Relaxed surfaces of CS2Sc3 (C2/m)

Miller indices refer to the conventional cell with roughly a = 6.2 Å, b = 10.7 Å, c = 6.2 Å, beta = 109.3°. A slab's termination, or an adsorbate's site, needn't be the most stable one. Unless it was free, the lattice is the bulk crystal's, which may come from another functional.

A (10-1) slab (10 C, 20 S and 30 Sc atoms), relaxed in r2SCAN:
60
Lattice="7.1913 0 0 0 10.6137 0 0 0 25.3625" pbc="T T F"
S 7.166 5.307 7.409
S 3.563 1.713 7.456
S 3.565 5.307 7.472
S 3.563 8.901 7.456
Sc 1.471 0 7.684
Sc 5.629 0 7.739
Sc 5.542 3.306 7.697
Sc 5.542 7.307 7.697
C 7.14 1.738 7.814
C 7.14 8.875 7.814
Sc 1.676 3.394 7.916
Sc 1.676 7.22 7.916
Sc 0.063 1.898 10.064
C 1.739 3.538 10.139
Sc 3.267 5.307 10.096
C 1.739 7.076 10.139
Sc 0.063 8.715 10.064
S 1.763 0 10.152
S 5.294 0 10.17
S 5.333 3.608 10.174
Sc 0.2 5.307 10.162
S 5.333 7.006 10.174
Sc 3.424 1.909 10.351
Sc 3.424 8.704 10.351
Sc 1.801 3.406 12.511
Sc 1.801 7.208 12.511
Sc 1.953 0 12.691
Sc 5.003 0 12.671
S 7.074 1.705 12.681
C 3.478 1.786 12.681
S 3.478 5.307 12.681
S 7.074 5.307 12.681
C 3.478 8.828 12.681
S 7.074 8.908 12.681
Sc 5.155 3.406 12.852
Sc 5.155 7.208 12.852
Sc 3.532 1.909 15.012
Sc 3.532 8.704 15.012
S 1.662 0 15.193
S 5.193 0 15.21
C 5.217 3.538 15.224
S 1.623 3.608 15.188
Sc 6.756 5.307 15.201
S 1.623 7.006 15.188
C 5.217 7.076 15.224
Sc 6.894 1.898 15.299
Sc 3.689 5.307 15.267
Sc 6.894 8.715 15.299
Sc 5.28 3.394 17.446
Sc 5.28 7.22 17.446
C 7.008 1.738 17.549
C 7.008 8.875 17.549
Sc 1.327 0 17.623
Sc 5.485 0 17.679
Sc 1.414 3.306 17.665
Sc 1.414 7.307 17.665
S 3.393 1.713 17.907
S 3.391 5.307 17.891
S 3.393 8.901 17.907
S 6.981 5.307 17.954

A (131) slab (10 C, 20 S and 30 Sc atoms), relaxed in r2SCAN:
60
Lattice="8.0166 0 0 3.3412 9.5342 0 0 0 25.357" pbc="T T F"
S 6.862 8.308 7.394
S 6.738 0.394 7.475
S 5.194 3.556 7.46
S 3.668 6.699 7.451
Sc 4.086 1.289 7.671
Sc 7.855 2.866 7.689
Sc 9.204 7.217 7.694
C 1.97 2.002 7.815
Sc 2.569 4.228 7.768
C 8.462 5.112 7.822
Sc 6.207 5.84 7.919
Sc 4.487 9.306 7.906
S 4.452 1.164 10.118
Sc 1.957 1.796 10.067
Sc 8.277 5.209 10.078
C 6.062 5.946 10.146
Sc 3.905 6.851 10.114
Sc 6.668 8.219 10.141
C 4.509 9.12 10.131
S 7.603 2.757 10.161
S 2.813 4.384 10.232
S 9.29 7.541 10.169
Sc 6.967 0.314 10.322
Sc 5.269 3.745 10.348
Sc 6.073 5.795 12.514
Sc 4.376 9.212 12.493
C 6.845 0.405 12.672
Sc 4.688 1.32 12.652
S 2.058 1.999 12.679
Sc 7.445 2.679 12.705
C 5.287 3.594 12.686
S 8.561 5.165 12.68
S 3.729 6.766 12.679
S 6.913 8.368 12.677
Sc 9.401 7.738 12.843
Sc 3.081 4.321 12.864
Sc 6.864 0.254 15.009
Sc 5.166 3.685 15.035
S 4.644 9.149 15.125
S 4.53 1.241 15.196
S 7.68 2.835 15.239
C 2.948 4.413 15.226
Sc 8.806 5.314 15.216
S 6.184 5.992 15.188
Sc 3.553 6.682 15.243
C 9.412 7.587 15.211
Sc 2.16 2.203 15.29
Sc 7.197 8.324 15.279
Sc 9.267 7.693 17.438
C 2.146 1.997 17.542
Sc 2.97 4.227 17.451
C 7.012 8.421 17.535
Sc 4.888 9.305 17.589
Sc 4.278 1.132 17.668
Sc 8.046 2.709 17.686
Sc 6.27 6.316 17.663
S 6.939 0.443 17.897
S 5.395 3.605 17.882
S 3.789 6.834 17.906
S 8.612 5.225 17.963
